Relaxed structures: P2/c InNbO4(010) on Ibam Ba2ZnSb2(010)

2 cells of InNbO4(010) on 1 of Ba2ZnSb2(010), with [101] along [001]; the film is strained by +3.4% and −2.7% in the plane and −0.7% along its normal. The learned potential PET-MAD placed the film on the substrate, for up to three pairs of terminations. DFT then relaxed up to 6 Å on each side of the interface, with the rest of the substrate held and the rest of the film rigid, and the same atoms of each slab alone.

The interface (16 Ba, 16 In, 16 Nb, 64 O, 16 Sb and 8 Zn atoms), relaxed in r2SCAN+rVV10:
136
Lattice="6.9684 0 0 0 7.2047 0 0 0 64" pbc="T T F"
Ba 0.003 5.69 7.55
Ba 3.49 1.533 7.551
Sb 0.005 2.134 7.896
Sb 3.488 5.096 7.896
Zn 1.747 3.612 9.467
Zn 5.229 3.614 9.468
Sb 3.49 2.128 10.984
Sb 0.005 5.089 10.986
Ba 0.007 1.453 11.395
Ba 3.486 5.762 11.398
Ba 3.484 2.139 14.566
Ba 0 5.066 14.566
Sb 0 1.48 14.939
Sb 3.484 5.725 14.939
Zn 1.742 0 16.505
Zn 5.226 0 16.505
Sb 3.484 1.48 18.07
Sb 0 5.725 18.07
Ba 0 2.139 18.444
Ba 3.484 5.066 18.444
Ba 3.484 1.464 21.653
Ba 0 5.741 21.653
Sb 0 2.123 22.026
Sb 3.484 5.082 22.026
Zn 1.742 3.602 23.592
Zn 5.226 3.602 23.592
Sb 3.484 2.123 25.157
Sb 0 5.082 25.157
Ba 0 1.464 25.531
Ba 3.484 5.741 25.531
Ba 3.496 2.132 28.727
Ba 0.014 5.078 28.727
Sb 0.016 1.452 29.088
Sb 3.496 5.759 29.088
Zn 1.757 0.003 30.692
Zn 5.241 0.004 30.671
Sb 3.501 1.498 32.177
Sb 0.014 5.715 32.177
Ba 0.007 2.132 32.595
Ba 3.509 5.082 32.597
O 1.352 1.649 34.803
O 5.59 2.127 34.825
O 4.897 5.096 34.825
O 2.167 5.575 34.803
In 3.482 1.728 35.151
In 0.037 5.493 35.151
Nb 6.958 1.862 36.064
Nb 3.529 5.361 36.064
O 3.825 0.098 36.452
O 3.19 3.447 36.45
O 0.33 3.776 36.451
O 6.663 7.125 36.451
O 1.404 1.736 37.657
O 5.577 1.898 37.669
O 4.913 5.324 37.668
O 2.117 5.486 37.658
Nb 5.245 0.009 38.103
Nb 1.761 3.611 38.109
In 1.761 0.009 38.838
In 5.245 3.612 38.859
O 3.812 0.389 39.264
O 3.19 3.231 39.272
O 0.332 3.991 39.273
O 6.678 6.834 39.263
O 1.461 1.418 40.587
O 5.543 2.205 40.587
O 4.945 5.02 40.587
O 2.059 5.807 40.587
In 3.503 1.807 41.019
In 0.019 5.41 41.019
Nb 0.017 1.81 41.736
Nb 3.501 5.412 41.736
O 3.832 0.09 42.226
O 3.164 3.53 42.218
O 0.347 3.692 42.226
O 6.648 7.133 42.218
O 1.424 1.728 43.369
O 5.576 1.891 43.365
O 4.908 5.33 43.369
O 2.092 5.493 43.365
Nb 5.244 0.008 43.853
Nb 1.76 3.61 43.853
In 1.76 0.008 44.571
In 5.245 3.61 44.571
O 3.802 0.402 45.004
O 3.203 3.217 45.001
O 0.318 4.004 45.004
O 6.687 6.819 45.001
O 1.461 1.418 46.329
O 5.543 2.205 46.329
O 4.945 5.02 46.329
O 2.059 5.807 46.329
In 3.503 1.807 46.761
In 0.019 5.41 46.761
Nb 0.017 1.81 47.478
Nb 3.501 5.412 47.478
O 3.832 0.09 47.968
O 3.164 3.53 47.961
O 0.347 3.692 47.968
O 6.648 7.133 47.961
O 1.424 1.728 49.111
O 5.576 1.891 49.108
O 4.908 5.33 49.111
O 2.092 5.493 49.108
Nb 5.244 0.008 49.596
Nb 1.76 3.61 49.596
In 1.76 0.008 50.313
In 5.245 3.61 50.313
O 3.802 0.402 50.747
O 3.203 3.217 50.743
O 0.318 4.004 50.747
O 6.687 6.819 50.743
O 1.457 1.43 52.041
O 5.547 2.188 52.04
O 4.942 5.033 52.041
O 2.063 5.791 52.04
In 3.503 1.809 52.507
In 0.019 5.412 52.507
Nb 0.018 1.81 53.179
Nb 3.502 5.412 53.179
O 3.806 0.08 53.699
O 3.193 3.542 53.697
O 0.322 3.682 53.699
O 6.678 7.144 53.697
O 1.469 1.76 54.823
O 5.528 1.862 54.818
O 4.954 5.362 54.823
O 2.044 5.464 54.818
Nb 5.239 0.01 55.406
Nb 1.755 3.613 55.406
In 1.755 0.008 55.833
In 5.239 3.611 55.833
O 3.729 0.175 56.484
O 3.267 3.451 56.485
O 0.245 3.778 56.484
O 6.751 7.053 56.485

The strained slab of P2/c InNbO4(010) alone (16 In, 16 Nb and 64 O atoms), relaxed in r2SCAN+rVV10:
96
Lattice="6.9684 0 0 0 7.2047 0 0 0 35.84" pbc="T T F"
O 1.524 1.649 7.101
O 5.477 1.98 7.102
O 5.006 5.251 7.101
O 1.99 5.582 7.102
In 3.501 1.814 7.75
In 0.014 5.415 7.75
Nb 0.017 1.814 8.178
Nb 3.499 5.417 8.178
O 3.78 0.065 8.776
O 3.22 3.562 8.775
O 0.296 3.668 8.776
O 6.705 7.165 8.774
O 1.457 1.745 9.88
O 5.546 1.882 9.88
O 4.942 5.347 9.879
O 2.062 5.485 9.881
Nb 5.244 0.012 10.404
Nb 1.76 3.614 10.404
In 1.76 0.013 11.074
In 5.244 3.615 11.074
O 3.804 0.388 11.546
O 3.2 3.238 11.545
O 0.32 3.99 11.547
O 6.684 6.841 11.545
O 1.462 1.422 12.841
O 5.544 2.208 12.842
O 4.946 5.024 12.841
O 2.06 5.811 12.842
In 3.504 1.811 13.274
In 0.019 5.413 13.274
Nb 0.018 1.813 13.991
Nb 3.502 5.416 13.991
O 3.832 0.093 14.48
O 3.165 3.534 14.473
O 0.348 3.696 14.48
O 6.649 7.136 14.473
O 1.425 1.732 15.623
O 5.577 1.894 15.62
O 4.909 5.334 15.623
O 2.093 5.497 15.62
Nb 5.245 0.012 16.108
Nb 1.76 3.614 16.108
In 1.761 0.011 16.826
In 5.245 3.614 16.826
O 3.803 0.406 17.259
O 3.204 3.221 17.255
O 0.319 4.008 17.259
O 6.688 6.823 17.255
O 1.462 1.422 18.583
O 5.544 2.208 18.584
O 4.946 5.024 18.583
O 2.06 5.811 18.584
In 3.504 1.811 19.016
In 0.019 5.413 19.016
Nb 0.018 1.813 19.733
Nb 3.502 5.416 19.733
O 3.832 0.093 20.223
O 3.165 3.534 20.215
O 0.348 3.696 20.223
O 6.649 7.136 20.215
O 1.425 1.732 21.366
O 5.577 1.894 21.362
O 4.909 5.334 21.366
O 2.093 5.497 21.362
Nb 5.245 0.012 21.85
Nb 1.76 3.614 21.85
In 1.761 0.011 22.568
In 5.245 3.614 22.568
O 3.803 0.406 23.001
O 3.204 3.221 22.997
O 0.319 4.008 23.001
O 6.688 6.823 22.997
O 1.458 1.434 24.295
O 5.548 2.192 24.294
O 4.942 5.036 24.295
O 2.064 5.794 24.294
In 3.504 1.813 24.761
In 0.019 5.415 24.761
Nb 0.019 1.814 25.434
Nb 3.503 5.416 25.434
O 3.807 0.084 25.953
O 3.194 3.546 25.951
O 0.323 3.686 25.953
O 6.678 7.148 25.951
O 1.47 1.764 27.078
O 5.529 1.866 27.073
O 4.954 5.366 27.078
O 2.045 5.468 27.073
Nb 5.24 0.014 27.66
Nb 1.756 3.616 27.66
In 1.756 0.012 28.088
In 5.24 3.614 28.088
O 3.73 0.179 28.738
O 3.267 3.454 28.739
O 0.245 3.782 28.738
O 6.752 7.057 28.739
